Relaxed point defects in ZrSbIr (F-43m)

Each is one defect in a periodic cell, named by the atoms that it adds and removes. Nearby atoms may have rearranged, and its site needn't be the most stable one. Unless it was free, the lattice is the bulk crystal's, which may come from another functional.

One Zr vacancy (Ir16Sb16Zr15, charge -2, atomic moments summing to 1.5 μB), loosely relaxed in r2SCAN+rVV10:
47
Lattice="-6.3112 6.3112 -6.3112 6.3112 6.3112 -6.3112 -6.3112 -6.3112 -6.3112" pbc="T T T"
Zr -6.32 3.167 -15.788
Ir -4.736 4.738 -14.21
Sb -9.541 0.005 -12.619
Zr -6.314 0.003 -12.622
Sb -3.091 0.003 -12.624
Zr -9.465 3.155 -12.613
Sb -6.31 3.163 -12.625
Zr -3.153 3.152 -12.632
Sb -3.154 6.312 -12.622
Ir -10.945 1.647 -10.976
Ir -4.733 1.578 -11.047
Ir -1.577 4.724 -11.047
Sb 0.003 0.005 -9.579
Zr -6.321 -3.163 -9.458
Zr -9.464 0.011 -9.469
Sb -6.309 0.001 -9.462
Zr -3.154 -0.007 -9.473
Zr 0.019 3.148 -9.478
Zr -6.31 3.164 -9.462
Sb -3.146 3.153 -9.472
Zr -3.156 6.31 -9.464
Sb -0.002 6.313 -9.469
Zr 3.152 6.312 -9.469
Sb 3.14 9.478 -9.478
Sb -9.441 3.176 -9.449
Ir -4.736 -1.587 -7.888
Ir -7.88 1.58 -7.883
Ir -1.577 1.578 -7.901
Ir -4.69 4.708 -7.916
Ir 1.574 4.743 -7.883
Ir -1.577 7.887 -7.888
Ir 4.663 7.925 -7.941
Sb -6.309 -3.271 -6.31
Zr -6.31 -0.014 -6.311
Sb -3.154 0.004 -6.316
Zr 0.001 0.004 -6.325
Sb -6.312 3.224 -6.311
Zr -3.156 3.162 -6.315
Sb -0.002 3.157 -6.314
Zr 3.152 3.158 -6.314
Ir -1.569 -1.568 -4.734
Ir -4.737 1.583 -4.739
Ir 1.574 1.576 -4.731
Ir -1.577 4.737 -4.739
Ir 4.668 4.69 -4.704
Sb -0.001 0.003 -3.086
Sb 3.142 3.148 -3.148

One Zr vacancy (Ir16Sb16Zr15, charge +1, atomic moments summing to 0.8 μB), relaxed in r2SCAN+rVV10:
47
Lattice="-6.3112 6.3112 -6.3112 6.3112 6.3112 -6.3112 -6.3112 -6.3112 -6.3112" pbc="T T T"
Zr -6.287 3.173 -15.794
Ir -7.884 1.597 -14.218
Ir -4.712 4.717 -14.212
Ir -1.593 7.893 -14.213
Zr -6.315 0.003 -12.622
Sb -3.168 0.003 -12.623
Zr -9.471 3.149 -12.644
Zr -3.148 3.146 -12.6
Sb -6.311 3.166 -12.624
Sb -3.154 6.313 -12.622
Ir -11.044 1.549 -11.075
Ir -4.738 1.599 -11.026
Ir -1.599 4.723 -11.025
Ir -4.712 7.909 -11.04
Zr -6.287 -3.169 -9.452
Zr -9.471 -0.019 -9.476
Sb -6.311 0.002 -9.46
Zr -3.149 0.025 -9.479
Sb 0 0.001 -9.492
Sb -9.488 3.131 -9.494
Zr -0.011 3.143 -9.482
Zr -6.346 3.171 -9.455
Zr -3.161 6.345 -9.458
Sb 0 6.314 -9.47
Zr 3.16 6.278 -9.46
Sb -3.182 3.188 -9.438
Sb 3.182 9.438 -9.438
Ir -4.712 -1.587 -7.907
Ir -1.599 1.6 -7.903
Ir 1.57 4.722 -7.903
Ir 4.751 7.837 -7.852
Ir -4.765 4.785 -7.842
Sb -6.311 -3.178 -6.312
Zr -6.31 -0.009 -6.309
Sb -3.154 0.005 -6.314
Zr 0.002 0.005 -6.324
Sb -6.308 3.15 -6.314
Zr -3.161 3.168 -6.281
Sb 0 3.155 -6.312
Zr 3.16 3.166 -6.347
Sb -3.151 6.312 -6.314
Ir 4.749 4.772 -4.787
Ir -1.594 -1.588 -4.732
Ir -4.713 1.586 -4.717
Ir -1.573 4.718 -4.717
Sb 0.003 0.002 -3.167
Sb 3.181 3.187 -3.186

One Zr vacancy (Ir16Sb16Zr15, charge -1, atomic moments summing to 2.3 μB), relaxed in r2SCAN+rVV10:
47
Lattice="-6.3112 6.3112 -6.3112 6.3112 6.3112 -6.3112 -6.3112 -6.3112 -6.3112" pbc="T T T"
Ir -4.726 4.73 -14.206
Zr -3.149 3.148 -12.619
Sb -6.311 3.16 -12.623
Sb -3.155 6.315 -12.623
Ir -11.028 1.592 -11.033
Ir -4.735 1.581 -11.044
Ir -1.584 4.73 -11.042
Ir -4.726 7.894 -11.043
Zr -9.473 -0.005 -9.477
Sb -6.311 0.004 -9.466
Zr -3.149 0.006 -9.477
Sb 0 0.001 -9.513
Zr -6.319 3.163 -9.463
Sb -3.162 3.163 -9.462
Zr -0.008 3.151 -9.475
Zr -3.162 6.318 -9.46
Sb 0.001 6.315 -9.469
Zr 0.009 9.474 -9.475
Ir -4.726 -1.581 -7.895
Ir -7.895 1.583 -7.896
Ir -1.584 1.584 -7.895
Ir -4.715 4.72 -7.906
Ir 1.577 4.732 -7.895
Ir -1.576 7.893 -7.894
Sb -6.311 -3.199 -6.312
Zr -3.162 -3.163 -6.319
Zr -6.311 0.001 -6.313
Sb -3.155 0.004 -6.312
Zr 0 0.001 -6.313
Sb -6.311 3.204 -6.312
Zr -3.161 3.165 -6.308
Sb 0.003 3.158 -6.312
Zr 3.163 3.165 -6.319
Sb -3.208 6.312 -6.312
Zr 0 6.312 -6.313
Sb 3.209 6.313 -6.312
Ir -1.585 -1.582 -4.732
Ir -4.726 1.583 -4.731
Ir -1.575 4.731 -4.732
Ir 4.716 4.72 -4.721
Sb -3.163 -3.161 -3.163
Sb -3.148 3.151 -3.15
Zr 0.009 3.15 -3.151
Sb 3.163 3.163 -3.162
Zr -3.148 -0.005 -3.149
Sb 0 0.001 -3.112
Ir -1.594 1.592 -1.594

One Sb vacancy (Ir16Sb15Zr16, charge -3), loosely relaxed in r2SCAN+rVV10:
47
Lattice="-6.3112 6.3112 -6.3112 6.3112 6.3112 -6.3112 -6.3112 -6.3112 -6.3112" pbc="T T T"
Sb -6.324 6.296 -15.774
Ir -7.9 1.593 -14.186
Ir -4.725 4.736 -14.209
Zr -3.152 9.462 -12.845
Sb -9.476 0.013 -12.619
Zr -6.324 0.014 -12.621
Sb -6.314 3.168 -12.625
Zr -3.156 3.153 -12.628
Zr -6.289 6.331 -12.639
Sb -3.14 6.319 -12.629
Zr -0.014 12.606 -12.634
Ir 1.492 1.515 -11.071
Ir -4.731 1.577 -11.051
Ir -7.815 4.804 -11.078
Ir -4.715 7.906 -11.068
Ir -1.59 11.028 -11.069
Ir -1.584 4.727 -11.045
Sb -6.296 -0.012 -9.472
Zr -3.155 -0.009 -9.474
Zr -9.464 0.098 -9.468
Zr -6.408 3.155 -9.471
Sb -3.167 3.156 -9.469
Zr 0.05 3.155 -9.472
Zr -3.156 6.319 -9.469
Sb -0.012 6.328 -9.48
Sb -3.153 9.468 -9.469
Zr -0.005 9.467 -9.472
Ir -4.715 -1.596 -7.875
Ir -7.814 1.506 -7.865
Ir -1.583 1.582 -7.897
Ir -4.731 4.733 -7.892
Ir 1.494 4.796 -7.873
Sb -6.308 -3.159 -6.316
Zr -6.288 -0.022 -6.304
Sb -3.14 -0.005 -6.313
Sb -6.312 3.143 -6.316
Zr -3.156 3.159 -6.314
Sb 0.005 3.16 -6.313
Sb 3.146 6.301 -6.323
Zr -3.153 -3.151 -6.098
Ir -4.725 1.575 -4.734
Ir -1.58 4.736 -4.736
Zr -3.152 -0.096 -3.165
Sb 0.015 0.015 -3.16
Sb -3.153 3.156 -3.158
Zr 0.01 3.156 -3.161
Ir -1.579 1.574 -1.585

One Sb vacancy (Ir16Sb15Zr16, charge -4, atomic moments summing to 0.6 μB), relaxed in r2SCAN+rVV10:
47
Lattice="-6.3112 6.3112 -6.3112 6.3112 6.3112 -6.3112 -6.3112 -6.3112 -6.3112" pbc="T T T"
Sb -6.316 6.303 -15.786
Ir -7.891 1.585 -14.193
Ir -4.718 4.741 -14.216
Zr -3.148 9.457 -12.803
Zr -6.276 6.342 -12.656
Sb -9.479 0.007 -12.623
Zr -6.329 0.019 -12.61
Sb -6.306 3.177 -12.629
Zr -3.156 3.15 -12.628
Sb -3.133 6.308 -12.62
Ir 1.494 1.523 -11.095
Ir -4.739 1.576 -11.05
Ir -4.717 7.901 -11.061
Ir -1.581 11.035 -11.062
Ir -7.89 -1.57 -11.043
Ir -1.58 4.72 -11.037
Sb -6.303 -0.004 -9.451
Zr -3.156 -0.004 -9.477
Zr -9.459 0.153 -9.463
Zr -6.486 3.155 -9.472
Sb -3.184 3.156 -9.471
Zr 0.077 3.155 -9.472
Sb -6.303 6.318 -9.489
Zr -3.155 6.313 -9.466
Sb -0.003 6.321 -9.467
Sb -3.149 9.468 -9.469
Zr 0.004 9.466 -9.472
Ir -4.717 -1.591 -7.881
Ir -1.579 1.59 -7.906
Ir -4.74 4.733 -7.894
Ir -7.823 1.507 -7.832
Ir 1.495 4.787 -7.849
Sb -6.313 -3.162 -6.323
Zr -6.276 -0.032 -6.287
Sb -3.133 0.006 -6.32
Sb -6.306 3.135 -6.312
Zr -3.155 3.161 -6.316
Sb 0 3.163 -6.308
Zr -6.33 6.291 -6.334
Sb 3.143 6.306 -6.319
Zr -3.148 -3.147 -6.137
Ir -1.512 -1.506 -4.798
Ir -4.718 1.57 -4.728
Zr -3.148 -0.151 -3.17
Sb -3.15 3.157 -3.158
Zr 0.009 3.155 -3.16
Ir -1.58 1.568 -1.59

One interstitial Zr atom (Ir16Sb16Zr17, charge +2, atomic moments summing to 1.4 μB), relaxed in r2SCAN+rVV10:
49
Lattice="-6.3112 6.3112 -6.3112 6.3112 6.3112 -6.3112 -6.3112 -6.3112 -6.3112" pbc="T T T"
Sb -6.26 6.252 -15.722
Ir -4.747 4.742 -14.211
Zr -3.228 3.228 -12.698
Sb -9.439 0.003 -12.618
Zr -6.316 0.005 -12.616
Sb -6.325 3.149 -12.618
Zr -9.467 3.152 -12.626
Sb -3.15 6.322 -12.616
Zr -0.002 6.316 -12.621
Sb -0.002 9.432 -12.621
Zr -3.149 9.453 -12.622
Ir 1.549 1.564 -11.058
Ir -1.559 11.058 -11.064
Ir -4.714 1.576 -11.045
Zr -1.59 1.58 -11.042
Ir -7.893 4.726 -11.048
Ir -1.57 4.717 -11.039
Ir -4.73 7.888 -11.045
Zr -9.466 -0.004 -9.47
Sb -6.324 0.004 -9.472
Sb -9.461 3.146 -9.476
Zr -6.329 3.143 -9.479
Zr -3.142 6.332 -9.477
Sb -0.001 6.333 -9.469
Sb -3.145 9.462 -9.476
Zr 0.001 9.46 -9.469
Zr -3.228 -0.076 -9.392
Sb -3.213 3.22 -9.401
Zr 0.074 3.233 -9.389
Ir -4.747 -1.59 -7.879
Ir -7.893 1.574 -7.896
Ir -1.57 1.583 -7.904
Ir -4.738 4.739 -7.883
Ir 1.585 4.738 -7.884
Ir -1.577 7.889 -7.891
Sb -6.261 -3.101 -6.369
Zr -6.23 6.228 -6.395
Sb 3.106 6.25 -6.372
Sb -3.15 0.006 -6.3
Zr -0.002 0.001 -6.306
Zr -3.142 3.144 -6.289
Sb -0.001 3.152 -6.289
Ir -4.73 1.576 -4.734
Ir -1.576 4.731 -4.732
Zr -3.15 -0.001 -3.168
Sb -0.002 0.001 -3.19
Sb -3.146 3.146 -3.16
Zr 0.002 3.152 -3.162
Ir -1.559 1.558 -1.564

One interstitial Sb atom (Ir16Sb17Zr16, charge -1), loosely relaxed in r2SCAN+rVV10:
49
Lattice="-6.3112 6.3112 -6.3112 6.3112 6.3112 -6.3112 -6.3112 -6.3112 -6.3112" pbc="T T T"
Zr -3.203 6.135 -15.745
Ir -1.629 1.623 -14.208
Ir -4.783 4.699 -14.179
Ir -1.492 7.765 -14.083
Zr -6.411 0.029 -12.594
Sb -3.228 0.049 -12.574
Sb -0.024 3.138 -12.624
Sb -6.329 3.158 -12.647
Zr -3.174 3.169 -12.609
Sb -3.172 6.298 -12.615
Zr -0.008 6.286 -12.605
Sb -0.015 9.457 -12.604
Ir 1.427 1.477 -11.147
Ir 1.526 7.917 -11.078
Ir -1.629 -1.585 -10.998
Ir -4.744 1.591 -11.032
Ir -1.577 4.711 -11.029
Sb -8.816 2.227 -10.392
Sb -6.329 -0.022 -9.464
Zr -3.175 0.014 -9.454
Sb -0.023 0 -9.484
Zr -6.212 3.151 -9.476
Sb -3.11 3.154 -9.469
Zr 0.09 3.154 -9.469
Zr -3.174 6.29 -9.486
Sb -0.02 6.307 -9.453
Zr 3.106 6.488 -9.513
Zr -0.048 9.463 -9.47
Sb 3.095 9.466 -9.471
Sb 3.853 4.124 -8.492
Ir -4.784 -1.555 -7.924
Ir -1.577 1.594 -7.911
Ir -4.743 4.713 -7.91
Ir -1.627 7.888 -7.939
Ir 1.435 4.826 -7.797
Zr -3.204 -3.121 -6.492
Sb -3.226 6.266 -6.358
Zr 6.206 6.272 -6.351
Sb -3.174 0.009 -6.326
Zr -0.008 0.017 -6.337
Zr -3.174 3.138 -6.333
Sb -0.021 3.17 -6.316
Zr 3.105 3.109 -6.128
Ir -1.494 -1.461 -4.861
Ir 1.524 1.543 -4.703
Ir -1.628 4.685 -4.734
Sb -0.017 0.018 -3.166
Zr -0.048 3.152 -3.16
Sb 3.094 3.151 -3.154

One interstitial Sb atom (Ir16Sb17Zr16, charge -3), loosely relaxed in r2SCAN+rVV10:
49
Lattice="-6.3112 6.3112 -6.3112 6.3112 6.3112 -6.3112 -6.3112 -6.3112 -6.3112" pbc="T T T"
Sb -6.235 6.232 -15.697
Ir -7.891 1.576 -14.164
Ir -4.77 4.72 -14.194
Zr -3.107 3.215 -12.67
Sb -9.48 0.02 -12.603
Zr -9.462 3.15 -12.622
Sb -6.295 3.132 -12.602
Zr -6.32 6.298 -12.588
Sb -3.16 6.337 -12.637
Zr -3.144 9.43 -12.634
Ir -11.025 1.581 -11.052
Sb -1.58 1.556 -11.053
Ir -7.891 -1.539 -11.046
Ir -4.751 1.582 -11.04
Ir -7.885 4.693 -11.045
Ir -1.58 4.84 -11.046
Ir -4.732 7.886 -11.044
Ir -1.574 10.935 -11.044
Zr -9.464 0.001 -9.473
Sb -6.295 0.018 -9.489
Sb -9.48 3.131 -9.49
Zr -6.312 3.148 -9.473
Sb -6.302 6.295 -9.49
Zr -3.143 6.344 -9.459
Sb 0.006 6.334 -9.456
Sb -3.161 9.446 -9.456
Zr -0.01 9.43 -9.459
Zr -3.112 -0.052 -9.402
Sb -3.224 3.233 -9.387
Zr -0.044 3.206 -9.42
Ir -4.773 -1.578 -7.896
Ir -7.883 1.576 -7.93
Ir -4.689 4.736 -7.883
Ir 1.613 4.721 -7.899
Ir -1.583 1.576 -7.783
Sb -6.24 -3.08 -6.389
Sb 3.082 6.23 -6.392
Zr -6.355 6.255 -6.377
Zr -6.32 0.033 -6.323
Sb -3.161 -0.014 -6.284
Sb -6.304 3.135 -6.324
Zr -3.144 3.164 -6.276
Sb 0.005 3.164 -6.29
Zr 0.001 6.31 -6.312
Ir -4.733 1.578 -4.736
Zr -3.144 -0.012 -3.191
Sb -3.161 3.167 -3.174
Zr -0.01 3.162 -3.194
Ir -1.569 1.579 -1.691

One interstitial Sb atom (Ir16Sb17Zr16, charge -2, atomic moments summing to 0.7 μB), loosely relaxed in r2SCAN+rVV10:
49
Lattice="-6.3112 6.3112 -6.3112 6.3112 6.3112 -6.3112 -6.3112 -6.3112 -6.3112" pbc="T T T"
Zr -3.194 6.134 -15.729
Ir -1.624 1.622 -14.202
Ir -4.786 4.689 -14.18
Ir -1.508 7.713 -14.03
Zr -6.406 0.033 -12.59
Sb -3.228 0.045 -12.579
Sb -0.017 3.135 -12.624
Sb -6.337 3.175 -12.642
Zr -3.175 3.162 -12.607
Sb -3.188 6.279 -12.594
Zr -0.004 6.273 -12.59
Sb -0.025 9.444 -12.607
Zr -3.195 9.41 -12.447
Ir 1.432 1.48 -11.144
Ir 1.522 7.928 -11.072
Ir -1.625 -1.58 -10.999
Ir -4.747 1.59 -11.032
Ir -1.575 4.706 -11.023
Sb -8.796 2.224 -10.391
Zr -3.176 0.016 -9.46
Sb -0.017 0 -9.488
Zr -6.243 3.154 -9.476
Sb -3.122 3.154 -9.469
Zr 0.093 3.154 -9.47
Zr -3.174 6.289 -9.479
Zr -0.045 9.464 -9.47
Sb 3.098 9.464 -9.469
Sb -6.338 -0.019 -9.448
Sb -0.015 6.308 -9.449
Sb 3.852 4.101 -8.515
Ir -4.787 -1.559 -7.934
Ir -1.575 1.601 -7.918
Ir -4.746 4.714 -7.909
Ir -1.621 7.885 -7.937
Ir 1.438 4.825 -7.799
Zr -3.19 -3.102 -6.482
Zr -0.002 0.034 -6.351
Sb -3.226 6.267 -6.356
Zr 6.21 6.269 -6.353
Sb -3.19 0.03 -6.345
Zr -3.176 3.144 -6.334
Sb -0.015 3.174 -6.316
Ir -1.507 -1.405 -4.912
Ir 1.523 1.55 -4.695
Ir -1.622 4.684 -4.738
Sb -0.025 0.017 -3.179
Zr -3.191 0.169 -3.217
Zr -0.045 3.153 -3.159
Sb 3.098 3.152 -3.154

Zr in place of one Ir atom (Ir15Sb16Zr17, charge +1, atomic moments summing to 1.3 μB), loosely relaxed in r2SCAN+rVV10:
48
Lattice="-6.3112 6.3112 -6.3112 6.3112 6.3112 -6.3112 -6.3112 -6.3112 -6.3112" pbc="T T T"
Zr -6.319 3.161 -15.774
Zr -3.049 6.178 -15.64
Ir -4.722 4.694 -14.16
Ir -1.549 7.873 -14.157
Sb -3.181 0.011 -12.614
Sb -6.3 3.138 -12.609
Zr -3.164 3.155 -12.627
Sb -0.02 3.18 -12.632
Zr -6.317 6.304 -12.627
Sb -3.169 6.319 -12.594
Zr -10.963 1.561 -11.066
Ir -4.737 1.574 -11.051
Ir -1.61 4.759 -11.031
Zr -6.32 -3.149 -9.464
Sb -6.3 0.015 -9.486
Zr -3.163 -0.003 -9.47
Sb -3.171 3.142 -9.482
Zr -6.308 3.163 -9.462
Zr -3.156 6.306 -9.479
Sb 0.009 6.318 -9.481
Zr 3.156 6.318 -9.465
Sb 3.14 9.442 -9.478
Sb -0.019 -0.008 -9.445
Zr -0.084 3.213 -9.411
Sb 3.192 3.207 -9.416
Ir -4.721 -1.534 -7.932
Ir -1.608 1.593 -7.866
Ir -4.755 4.693 -7.931
Ir 1.56 4.759 -7.865
Ir -1.546 7.909 -7.938
Ir 4.698 7.872 -7.918
Zr -3.047 -3.012 -6.45
Sb -3.106 6.245 -6.379
Zr 6.197 6.224 -6.399
Zr -6.317 -0.002 -6.32
Sb -3.169 0.032 -6.306
Sb -6.302 3.143 -6.302
Zr -3.155 3.145 -6.319
Sb 0.009 3.143 -6.307
Zr 3.156 3.159 -6.306
Zr 0.005 6.301 -6.323
Ir -1.55 -1.532 -4.752
Ir 4.699 4.706 -4.753
Ir -4.737 1.576 -4.736
Ir 1.575 1.577 -4.737
Ir -1.545 4.686 -4.717
Sb 0.009 0.012 -3.17
Sb 3.139 3.147 -3.184

Zr in place of one Ir atom (Ir15Sb16Zr17, charge -1, atomic moments summing to 1.5 μB), loosely relaxed in r2SCAN+rVV10:
48
Lattice="-6.3112 6.3112 -6.3112 6.3112 6.3112 -6.3112 -6.3112 -6.3112 -6.3112" pbc="T T T"
Zr -3.142 6.27 -15.742
Ir -4.747 4.7 -14.171
Ir -1.567 7.887 -14.174
Sb -0.062 3.206 -12.679
Zr -0.061 12.559 -12.669
Sb -3.173 0.01 -12.619
Sb -6.323 3.146 -12.618
Zr -3.171 3.156 -12.627
Sb -3.177 6.316 -12.622
Zr -0.019 6.317 -12.632
Sb -0.009 9.459 -12.62
Zr 1.546 1.58 -11.073
Ir 1.56 7.887 -11.05
Ir -4.747 1.578 -11.048
Ir -1.621 4.766 -11.044
Sb -6.327 0.009 -9.477
Zr -3.167 -0.002 -9.469
Sb -3.163 3.148 -9.476
Zr -6.326 3.155 -9.469
Zr -3.168 6.304 -9.474
Sb -0.008 6.312 -9.478
Zr 3.141 6.309 -9.467
Zr -0.019 9.461 -9.467
Sb 3.129 9.465 -9.477
Sb -0.046 -0.039 -9.427
Zr -0.031 3.198 -9.412
Sb 3.165 3.184 -9.438
Ir -4.745 -1.54 -7.932
Ir -1.621 1.575 -7.852
Ir -4.751 4.694 -7.928
Ir 1.558 4.764 -7.855
Ir -1.559 7.888 -7.926
Ir 4.678 7.885 -7.935
Zr -3.125 -3.106 -6.355
Sb -3.133 6.271 -6.35
Sb -3.181 0.002 -6.307
Zr -0.017 -0.007 -6.306
Zr -3.17 3.149 -6.318
Sb -0.012 3.149 -6.304
Zr 3.141 3.158 -6.311
Zr -0.015 6.31 -6.314
Ir -1.565 -1.553 -4.741
Ir 1.562 1.575 -4.736
Ir -1.566 4.703 -4.733
Ir 4.688 4.695 -4.741
Sb -0.012 0.005 -3.158
Sb 3.132 3.149 -3.158
Zr -0.02 3.158 -3.166

Zr in place of one Ir atom (Ir15Sb16Zr17, charge -2, atomic moments summing to 0.7 μB), loosely relaxed in r2SCAN+rVV10:
48
Lattice="-6.3112 6.3112 -6.3112 6.3112 6.3112 -6.3112 -6.3112 -6.3112 -6.3112" pbc="T T T"
Zr -3.143 6.292 -15.764
Sb -6.342 6.256 -15.735
Ir -4.735 4.69 -14.165
Sb -3.145 0.007 -12.618
Sb -6.316 3.144 -12.618
Zr -3.148 3.149 -12.627
Zr -6.311 6.303 -12.621
Sb -3.163 6.315 -12.631
Zr -3.152 9.465 -12.627
Ir -4.73 1.575 -11.05
Ir -1.607 4.768 -11.061
Ir -1.606 11.006 -11.05
Zr 1.537 1.608 -11.018
Ir -7.86 4.76 -11.047
Ir -4.732 7.886 -11.049
Sb -6.316 0.007 -9.481
Zr -3.147 -0.002 -9.476
Sb -3.145 3.148 -9.476
Zr -6.312 3.152 -9.473
Sb -6.302 6.312 -9.466
Zr -3.15 6.303 -9.474
Sb 0.007 6.307 -9.474
Sb -3.159 9.462 -9.467
Zr -0.001 9.457 -9.469
Sb -9.431 3.188 -9.437
Zr -0.02 3.188 -9.436
Ir -4.735 -1.539 -7.935
Ir -7.86 1.578 -7.865
Ir -1.606 1.564 -7.856
Ir -4.727 4.693 -7.932
Ir 1.592 4.771 -7.853
Ir -1.548 7.884 -7.924
Sb -6.343 -3.109 -6.37
Zr -3.143 -3.139 -6.333
Zr -6.311 0.004 -6.322
Sb -3.163 -0.007 -6.31
Sb -6.302 3.159 -6.313
Zr -3.15 3.151 -6.322
Sb 0.006 3.151 -6.317
Zr -6.314 6.295 -6.329
Sb -3.13 6.282 -6.342
Zr -0.002 6.308 -6.317
Ir -4.732 1.576 -4.74
Ir -1.549 4.701 -4.74
Zr -3.152 -0.002 -3.159
Sb -3.16 3.157 -3.163
Zr -0.001 3.156 -3.167
Ir -1.607 1.574 -1.619

Zr in place of one Sb atom (Ir16Sb15Zr17, charge +3, atomic moments summing to 1.3 μB), relaxed in r2SCAN+rVV10:
48
Lattice="-6.3112 6.3112 -6.3112 6.3112 6.3112 -6.3112 -6.3112 -6.3112 -6.3112" pbc="T T T"
Zr -3.164 6.235 -15.78
Ir -4.758 4.725 -14.189
Zr -0.044 6.344 -12.661
Sb -9.432 0.005 -12.621
Sb -6.314 3.106 -12.626
Zr -3.158 3.158 -12.627
Sb -0.005 3.185 -12.625
Sb -3.201 6.317 -12.63
Ir -4.713 1.561 -11.066
Ir -1.586 4.75 -11.066
Ir 1.552 7.897 -11.065
Ir -1.572 -1.568 -11.039
Ir -10.979 1.635 -10.993
Ir -7.932 4.675 -10.992
Sb -6.314 0.001 -9.522
Zr -3.158 0 -9.469
Zr -9.428 3.156 -9.472
Zr -6.188 3.156 -9.471
Sb -3.137 3.157 -9.469
Zr -0.055 3.155 -9.472
Zr -3.158 6.311 -9.473
Sb -0.006 6.312 -9.501
Zr -0.008 9.467 -9.47
Sb 3.146 9.468 -9.47
Sb -0.005 0.002 -9.442
Ir -7.931 1.636 -7.953
Ir 1.643 4.675 -7.953
Ir -7.883 -4.724 -7.883
Ir -4.758 -1.563 -7.902
Ir -1.585 1.561 -7.877
Ir -4.713 4.749 -7.878
Ir -1.571 7.878 -7.903
Zr -3.165 -3.153 -6.393
Zr -6.287 -6.283 -6.287
Sb -3.201 -0.002 -6.311
Zr -0.044 -0.034 -6.282
Sb -0.005 3.127 -6.315
Sb -6.314 3.207 -6.314
Zr -3.158 3.154 -6.315
Zr 0.026 6.281 -6.346
Sb 3.191 6.308 -6.318
Zr 3.147 3.152 -6.239
Ir 1.552 1.561 -4.73
Ir -1.571 4.723 -4.749
Zr -3.164 0.078 -3.164
Zr -0.008 3.156 -3.16
Sb 3.146 3.156 -3.158
Sb -0.003 0.002 -3.109

Zr in place of one Sb atom (Ir16Sb15Zr17, charge -3, atomic moments summing to 1.4 μB), relaxed in r2SCAN+rVV10:
48
Lattice="-6.3112 6.3112 -6.3112 6.3112 6.3112 -6.3112 -6.3112 -6.3112 -6.3112" pbc="T T T"
Ir -4.739 4.73 -14.203
Sb -9.481 0.003 -12.624
Zr -6.335 0.022 -12.605
Sb -6.31 3.17 -12.626
Zr -3.157 3.155 -12.629
Sb -3.143 6.314 -12.628
Ir -4.723 1.575 -11.052
Ir 1.543 1.552 -11.076
Ir -1.59 4.736 -11.052
Ir -7.857 4.76 -11.075
Ir -1.574 11.046 -11.046
Zr -9.468 0.031 -9.472
Sb -6.311 0.002 -9.458
Zr -3.157 -0.002 -9.472
Sb -0.004 0 -9.483
Zr -6.332 3.155 -9.472
Sb -3.156 3.156 -9.469
Zr 0.019 3.155 -9.471
Zr -3.156 6.312 -9.471
Sb -0.003 6.311 -9.458
Zr -0.001 9.466 -9.471
Ir -4.739 -1.576 -7.897
Ir -7.857 1.552 -7.867
Ir -1.59 1.574 -7.89
Ir -4.723 4.736 -7.891
Ir 1.544 4.76 -7.867
Ir -1.574 7.886 -7.897
Sb -6.316 -3.167 -6.316
Zr -3.156 -3.156 -6.285
Zr -6.289 -0.023 -6.293
Sb -3.143 -0.002 -6.312
Zr 0.023 0.023 -6.339
Sb -6.31 3.144 -6.315
Zr -3.156 3.155 -6.314
Sb -0.002 3.169 -6.315
Zr 3.154 3.155 -6.346
Sb 3.141 6.31 -6.317
Ir -4.74 1.58 -4.74
Ir 1.572 1.575 -4.735
Ir -1.574 4.73 -4.741
Zr -3.156 -3.155 -3.16
Zr -3.157 -0.031 -3.16
Sb 0.002 0.002 -3.172
Sb -3.156 3.156 -3.158
Zr -0.001 3.156 -3.161
Sb 3.155 3.157 -3.158
Ir -1.573 1.581 -1.58
Zr -0.025 -0.023 -0.028

Zr in place of one Sb atom (Ir16Sb15Zr17, charge -2, atomic moments summing to 0.7 μB), relaxed in r2SCAN+rVV10:
48
Lattice="-6.3112 6.3112 -6.3112 6.3112 6.3112 -6.3112 -6.3112 -6.3112 -6.3112" pbc="T T T"
Ir -4.739 4.73 -14.198
Sb -9.48 0.009 -12.618
Zr -6.333 0.01 -12.617
Sb -6.313 3.161 -12.628
Zr -3.157 3.155 -12.632
Zr -6.291 6.322 -12.638
Sb -3.144 6.32 -12.633
Ir -4.72 1.565 -11.062
Ir -1.593 4.746 -11.061
Ir -1.574 -1.572 -11.046
Ir 1.562 1.599 -11.028
Ir -7.876 4.711 -11.027
Zr -9.468 0.012 -9.472
Sb -6.313 0 -9.467
Zr -3.157 -0.006 -9.471
Sb -0.003 -0.001 -9.475
Zr -6.275 3.156 -9.471
Sb -3.156 3.156 -9.469
Zr -0.038 3.155 -9.472
Zr -3.156 6.315 -9.471
Sb 0.001 6.314 -9.467
Zr -0.001 9.466 -9.471
Ir -7.885 -4.731 -7.887
Ir -4.739 -1.571 -7.897
Ir -7.876 1.6 -7.916
Ir -1.594 1.565 -7.881
Ir -4.719 4.746 -7.881
Ir 1.563 4.711 -7.916
Ir -1.573 7.882 -7.897
Sb -6.314 -3.159 -6.318
Zr -3.157 -3.156 -6.304
Zr -6.291 -0.011 -6.305
Sb -3.144 -0.008 -6.306
Sb -6.312 3.151 -6.314
Zr -3.156 3.155 -6.311
Sb 0 3.162 -6.314
Zr 3.155 3.155 -6.327
Sb 3.141 6.304 -6.322
Zr 6.289 6.299 -6.328
Ir -4.739 1.581 -4.745
Ir 1.572 1.571 -4.734
Ir -1.574 4.729 -4.745
Zr -3.157 -3.156 -3.16
Zr -3.156 -0.012 -3.16
Sb -0.001 0.004 -3.164
Sb -3.156 3.156 -3.158
Zr -0.001 3.156 -3.161
Sb 3.155 3.156 -3.158
